Relaxed surfaces of MoWTe4 (Pmmn)

Miller indices refer to the conventional cell with roughly a = 3.5 Å, b = 14.2 Å, c = 6.1 Å. A slab's termination, or an adsorbate's site, needn't be the most stable one. Unless it was free, the lattice is the bulk crystal's, which may come from another functional.

A (010) slab (2 Mo, 8 Te and 2 W atoms), relaxed in r2SCAN+rVV10:
12
Lattice="3.5416 0 0 0 6.1344 0 0 0 25.4322" pbc="T T F"
Te 1.771 0.51 7.369
Te 0 3.581 7.374
W 1.771 2.55 9.165
Mo 0 5.629 9.165
Te 1.771 0.51 10.964
Te 0 3.581 10.96
Te 1.771 2.554 14.472
Te 0 5.624 14.468
Mo 1.771 0.505 16.267
W 0 3.584 16.267
Te 1.771 2.554 18.059
Te 0 5.624 18.064
